Relaxed structures from a DFT study of Si on Hf's site next to Ta on Hf's site in HfO2 (P21/c)

They can include metastable forms, forms that only their symmetry keeps from distorting, and reference structures, such as a clean host or a free molecule. Many lattices were held, and may come from another functional. Learned potentials proposed many of the starting structures, and made any amorphous part.

A supercell with the defect (30 Hf, 64 O, 1 Si and 1 Ta atoms, charge +1), relaxed in r2SCAN:
96
Lattice="1.7293 0 -10.4475 9.3624 0 5.2101 -5.1136 -10.3633 0.0068" pbc="T T T"
O 2.121 -0.769 -9.972
O -1.376 -8.857 -9.72
Hf 0.464 -2.295 -9.264
Si -1.956 -10.225 -8.98
O 4.424 -0.861 -8.689
O -0.811 -6.105 -8.639
O 0.999 -9.039 -7.96
O 1.045 -3.904 -7.947
O 1.532 -6.531 -7.746
O 1.403 -1.439 -7.576
O -1.918 -9.631 -7.37
O 3.388 -4.263 -7.057
Hf -0.043 -5.418 -6.756
Hf 5.076 -5.373 -6.747
Hf 5.113 -0.238 -6.731
Hf 2.175 -7.959 -6.321
Hf 2.158 -2.827 -6.274
Hf 7.385 -2.782 -6.279
O -1.223 -6.973 -6.09
O 3.833 -6.805 -5.974
O 3.885 -1.68 -6.019
O 5.518 -8.808 -5.5
O 0.633 -9.117 -5.357
O 5.795 -3.894 -5.355
O 0.61 -3.954 -5.318
O 1.062 -6.459 -5.116
O 6.167 -6.419 -5.083
O 6.233 -1.246 -5.118
O 1.086 -1.287 -5.01
O -2.124 -8.783 -4.588
O 2.955 -8.591 -4.413
O 2.964 -3.51 -4.414
O 8.105 -3.42 -4.39
Hf -0.5 -7.584 -4.169
Ta 4.656 -7.57 -4.144
Hf -0.486 -2.355 -4.071
Hf 4.657 -2.374 -4.141
Hf -3.352 -10.158 -3.701
Hf 1.752 -10.131 -3.689
Hf 1.74 -4.989 -3.721
Hf 6.888 -4.932 -3.717
O -1.665 -6.11 -3.388
O 3.494 -6.12 -3.436
O 3.457 -0.914 -3.391
O 8.553 -0.854 -3.408
O 0.163 -9.021 -2.75
O 5.049 -8.867 -2.733
O 0.209 -3.866 -2.723
O 5.309 -3.851 -2.738
O 5.799 -6.51 -2.564
O 0.673 -6.511 -2.498
O 5.791 -1.328 -2.51
O 0.648 -1.321 -2.357
O -2.582 -9.433 -1.865
O 2.443 -9.504 -1.793
O 2.534 -4.325 -1.84
O 7.613 -4.322 -1.808
Hf -0.886 -5.396 -1.508
Hf 4.256 -5.42 -1.544
Hf 4.223 -0.208 -1.541
Hf 9.319 -0.214 -1.532
Hf 6.396 -8.043 -1.194
Hf 1.316 -7.983 -1.098
Hf 1.407 -2.849 -1.113
Hf 6.457 -2.797 -1.092
O -2.125 -6.888 -0.755
O 3.03 -6.879 -0.806
O 3.072 -1.714 -0.798
O 8.14 -1.702 -0.765
O -0.254 -9.093 -0.117
O 4.872 -9.115 -0.133
O 4.877 -3.941 -0.124
O -0.193 -3.83 -0.104
O 5.38 -6.463 0.068
O 0.201 -6.41 0.118
O 5.379 -1.257 0.117
O 2.058 -8.627 0.806
O 2.108 -3.451 0.796
O 7.178 -3.47 0.811
Hf -1.334 -7.561 1.079
Hf 3.781 -7.546 1.063
Hf 3.859 -2.424 1.069
Hf 0.889 -10.133 1.523
Hf 6.011 -4.981 1.518
Hf 0.895 -4.94 1.528
O 2.605 -6.053 1.819
O 7.717 -0.846 1.854
O 4.453 -9.029 2.458
O 4.478 -3.849 2.499
O 4.913 -6.507 2.715
O 4.923 -1.33 2.755
O 1.594 -9.472 3.414
O 6.788 -4.289 3.411
Hf 8.468 -0.104 3.745
Hf 5.531 -7.992 4.094
O 7.427 -1.673 4.49

A supercell with the defect (30 Hf, 64 O, 1 Si and 1 Ta atoms, charge +1), relaxed in HSE06:
96
Lattice="1.7293 0 -10.4475 9.3624 0 5.2101 -5.1136 -10.3633 0.0068" pbc="T T T"
O 2.112 -0.76 -9.948
Hf 0.458 -2.291 -9.259
Si -1.953 -10.224 -8.98
O 4.417 -0.871 -8.679
O -0.817 -6.115 -8.627
O 1.006 -9.043 -7.969
O 1.058 -3.908 -7.956
O 1.521 -6.532 -7.739
O 1.377 -1.449 -7.559
O -1.916 -9.624 -7.378
O 3.398 -4.25 -7.074
Hf -0.047 -5.42 -6.759
Hf 5.07 -5.374 -6.747
Hf 5.111 -0.241 -6.731
Hf 2.18 -7.958 -6.319
Hf 2.162 -2.83 -6.274
Hf 7.39 -2.783 -6.277
O -1.235 -6.959 -6.076
O 3.825 -6.793 -5.96
O 3.878 -1.67 -6.006
O 5.523 -8.799 -5.513
O 0.643 -9.116 -5.366
O 5.809 -3.894 -5.363
O 0.625 -3.957 -5.327
O 1.05 -6.463 -5.111
O 6.154 -6.419 -5.074
O 6.221 -1.246 -5.111
O 1.075 -1.289 -4.996
O -2.119 -8.792 -4.602
O 2.967 -8.604 -4.429
O 2.975 -3.524 -4.431
O 8.114 -3.431 -4.406
Hf -0.508 -7.584 -4.172
Ta 4.656 -7.57 -4.146
Hf 4.652 -2.373 -4.142
Hf -3.346 -10.156 -3.705
Hf 1.754 -10.129 -3.69
Hf 1.745 -4.992 -3.726
Hf 6.892 -4.93 -3.718
O -1.673 -6.122 -3.373
O 3.489 -6.138 -3.425
O 3.449 -0.925 -3.379
O 8.539 -0.868 -3.389
O 0.17 -9.022 -2.76
O 5.053 -8.857 -2.741
O 0.222 -3.87 -2.733
O 5.321 -3.851 -2.746
O 5.792 -6.505 -2.559
O 0.663 -6.508 -2.491
O 5.779 -1.325 -2.503
O 0.635 -1.323 -2.344
O -2.576 -9.422 -1.881
O 2.546 -4.316 -1.862
O 2.447 -9.49 -1.809
O 7.626 -4.304 -1.825
Hf -0.891 -5.398 -1.51
Hf 4.253 -5.422 -1.546
Hf 4.217 -0.209 -1.543
Hf 9.308 -0.216 -1.529
Hf 6.395 -8.042 -1.197
Hf 1.319 -7.983 -1.1
Hf 1.416 -2.856 -1.122
Hf 6.462 -2.797 -1.092
O 3.02 -6.864 -0.79
O 3.066 -1.706 -0.788
O -2.133 -6.878 -0.742
O 8.127 -1.685 -0.743
O -0.245 -9.09 -0.126
O 4.882 -9.115 -0.143
O 4.889 -3.938 -0.133
O -0.179 -3.824 -0.113
O 5.367 -6.464 0.074
O 0.188 -6.408 0.124
O 5.368 -1.259 0.125
O -3.098 -8.867 0.715
O 2.066 -8.641 0.789
O 2.122 -3.471 0.773
O 7.188 -3.485 0.794
Hf -1.336 -7.558 1.078
Hf 3.774 -7.544 1.063
Hf 3.855 -2.426 1.065
Hf 8.871 -2.352 1.143
Hf 0.891 -10.132 1.522
Hf 6.015 -4.98 1.518
Hf 0.9 -4.938 1.525
O 2.594 -6.07 1.835
O 7.706 -0.861 1.872
O 4.463 -9.031 2.449
O 4.488 -3.852 2.488
O 4.903 -6.507 2.722
O 4.913 -1.331 2.764
O 1.601 -9.457 3.396
O 6.798 -4.274 3.396
Hf 8.461 -0.101 3.743
Hf 5.534 -7.993 4.09
O 7.419 -1.653 4.511

A supercell with the defect (30 Hf, 64 O, 1 Si and 1 Ta atoms, charge +1), relaxed in PBEsol:
96
Lattice="1.7293 0 -10.4475 9.3624 0 5.2101 -5.1136 -10.3633 0.0068" pbc="T T T"
O 2.103 -0.776 -9.992
O -1.382 -8.85 -9.713
Hf 0.467 -2.29 -9.27
Si -1.982 -10.223 -8.967
O 4.412 -0.866 -8.683
O -0.811 -6.101 -8.637
O 1.002 -9.038 -7.955
O 1.046 -3.895 -7.943
O 1.531 -6.531 -7.747
O 1.425 -1.426 -7.59
O -1.907 -9.625 -7.346
O 3.388 -4.267 -7.056
Hf -0.04 -5.421 -6.754
Hf 5.078 -5.378 -6.746
Hf 5.117 -0.24 -6.729
Hf 2.174 -7.964 -6.319
Hf 2.159 -2.829 -6.278
Hf 7.381 -2.787 -6.281
O -1.223 -6.968 -6.083
O 3.834 -6.809 -5.972
O 3.888 -1.685 -6.018
O 5.517 -8.81 -5.502
O 0.635 -9.116 -5.351
O 5.795 -3.896 -5.353
O 0.612 -3.952 -5.317
O 1.064 -6.457 -5.117
O 6.168 -6.418 -5.084
O 6.235 -1.245 -5.119
O 1.087 -1.282 -5.022
O -2.125 -8.772 -4.578
O 2.96 -8.592 -4.411
O 2.965 -3.505 -4.414
O 8.106 -3.418 -4.392
Hf -0.495 -7.576 -4.164
Ta 4.663 -7.566 -4.143
Hf 4.66 -2.368 -4.141
Hf -0.481 -2.349 -4.073
Hf -3.353 -10.152 -3.702
Hf 1.753 -10.126 -3.688
Hf 1.739 -4.983 -3.723
Hf 6.888 -4.925 -3.718
O -1.666 -6.106 -3.386
O 3.493 -6.119 -3.437
O 3.459 -0.908 -3.394
O 8.554 -0.857 -3.406
O 0.166 -9.02 -2.744
O 5.067 -8.877 -2.738
O 0.209 -3.866 -2.721
O 5.31 -3.849 -2.735
O 5.797 -6.512 -2.566
O 0.672 -6.512 -2.5
O 5.792 -1.328 -2.512
O 0.649 -1.324 -2.369
O -2.585 -9.439 -1.86
O 2.452 -9.503 -1.794
O 2.536 -4.327 -1.842
O 7.615 -4.321 -1.808
Hf -0.885 -5.403 -1.507
Hf 4.258 -5.424 -1.544
Hf 4.225 -0.213 -1.539
Hf 9.328 -0.219 -1.532
Hf 6.395 -8.041 -1.188
Hf 1.315 -7.989 -1.097
Hf 1.404 -2.855 -1.115
Hf 6.455 -2.8 -1.092
O -2.126 -6.891 -0.754
O 3.029 -6.879 -0.806
O 3.069 -1.716 -0.798
O 8.142 -1.703 -0.767
O -0.254 -9.095 -0.113
O 4.874 -9.113 -0.132
O 4.877 -3.94 -0.121
O -0.194 -3.836 -0.103
O 5.38 -6.459 0.066
O 0.2 -6.413 0.119
O 5.377 -1.255 0.114
O 2.06 -8.625 0.806
O 2.108 -3.452 0.793
O 7.179 -3.466 0.811
Hf -1.335 -7.559 1.082
Hf 3.784 -7.539 1.064
Hf 3.858 -2.418 1.069
Hf 0.888 -10.128 1.523
Hf 6.009 -4.974 1.519
Hf 0.892 -4.937 1.527
O 2.603 -6.052 1.819
O 7.717 -0.844 1.851
O 4.454 -9.028 2.458
O 4.478 -3.846 2.503
O 4.911 -6.508 2.713
O 4.92 -1.331 2.75
O 1.596 -9.475 3.415
O 6.787 -4.292 3.411
Hf 8.471 -0.11 3.744
Hf 5.528 -7.997 4.094
O 7.424 -1.678 4.484

A supercell with the defect (30 Hf, 64 O, 1 Si and 1 Ta atoms, charge +1), relaxed in RPBE:
96
Lattice="1.7293 0 -10.4475 9.3624 0 5.2101 -5.1136 -10.3633 0.0068" pbc="T T T"
O -1.408 -8.837 -9.682
Hf 0.476 -2.295 -9.275
Si -1.995 -10.23 -8.96
O -0.796 -6.08 -8.66
O 4.419 -0.849 -8.702
O 0.988 -9.033 -7.945
O 1.029 -3.887 -7.932
O 1.546 -6.53 -7.751
O 1.469 -1.406 -7.617
O -1.916 -9.645 -7.33
O 3.371 -4.288 -7.028
Hf -0.039 -5.416 -6.75
Hf 5.082 -5.372 -6.746
Hf 5.113 -0.234 -6.73
Hf 2.172 -7.961 -6.317
Hf 2.157 -2.82 -6.279
Hf 7.381 -2.782 -6.279
O -1.197 -7 -6.114
O 3.848 -6.827 -5.997
O 3.901 -1.702 -6.038
O 5.508 -8.824 -5.485
O 0.622 -9.119 -5.34
O 0.594 -3.949 -5.307
O 5.78 -3.897 -5.345
O 1.079 -6.451 -5.119
O 6.186 -6.42 -5.092
O 6.251 -1.243 -5.123
O 1.104 -1.278 -5.037
O -2.134 -8.759 -4.56
O 2.942 -8.566 -4.38
O 2.947 -3.482 -4.388
O 8.091 -3.397 -4.362
Hf -0.49 -7.58 -4.162
Ta 4.663 -7.569 -4.141
Hf -0.477 -2.354 -4.078
Hf 4.662 -2.372 -4.141
Hf -3.356 -10.156 -3.697
Hf 1.754 -10.132 -3.684
Hf 1.737 -4.982 -3.714
Hf 6.887 -4.928 -3.716
O 3.509 -6.09 -3.459
O -1.649 -6.086 -3.412
O 3.475 -0.889 -3.414
O 8.58 -0.831 -3.439
O 0.157 -9.017 -2.733
O 5.072 -8.891 -2.742
O 0.191 -3.86 -2.71
O 5.295 -3.847 -2.726
O 5.809 -6.519 -2.572
O 0.686 -6.515 -2.502
O 5.808 -1.331 -2.517
O 0.667 -1.32 -2.381
O -2.595 -9.454 -1.838
O 2.44 -9.531 -1.761
O 7.59 -4.355 -1.774
O 2.514 -4.342 -1.805
Hf -0.884 -5.399 -1.503
Hf 4.258 -5.417 -1.542
Hf 4.228 -0.209 -1.538
Hf 9.34 -0.215 -1.541
Hf 6.402 -8.04 -1.189
Hf 1.315 -7.986 -1.092
Hf 1.394 -2.839 -1.102
Hf 6.455 -2.796 -1.089
O -2.113 -6.911 -0.773
O 3.047 -6.903 -0.83
O 3.087 -1.738 -0.821
O 8.169 -1.735 -0.804
O -0.268 -9.099 -0.104
O 4.862 -9.114 -0.127
O 4.861 -3.944 -0.111
O -0.211 -3.844 -0.094
O 5.401 -6.459 0.061
O 0.214 -6.415 0.116
O 5.392 -1.253 0.11
O 0.398 -0.787 0.427
O 2.041 -8.595 0.841
O 2.077 -3.413 0.831
O 7.16 -3.439 0.842
Hf -1.339 -7.566 1.084
Hf 3.788 -7.543 1.063
Hf 3.856 -2.42 1.074
Hf 0.887 -10.133 1.526
Hf 6.007 -4.979 1.521
Hf 0.89 -4.943 1.532
O 2.626 -6.019 1.788
O 7.738 -0.819 1.821
O 4.44 -9.026 2.466
O 4.464 -3.842 2.513
O 4.926 -6.512 2.708
O 4.931 -1.331 2.743
O 1.575 -9.508 3.45
O 6.766 -4.32 3.442
Hf 8.474 -0.111 3.744
Hf 5.526 -7.996 4.102
O 7.446 -1.71 4.452
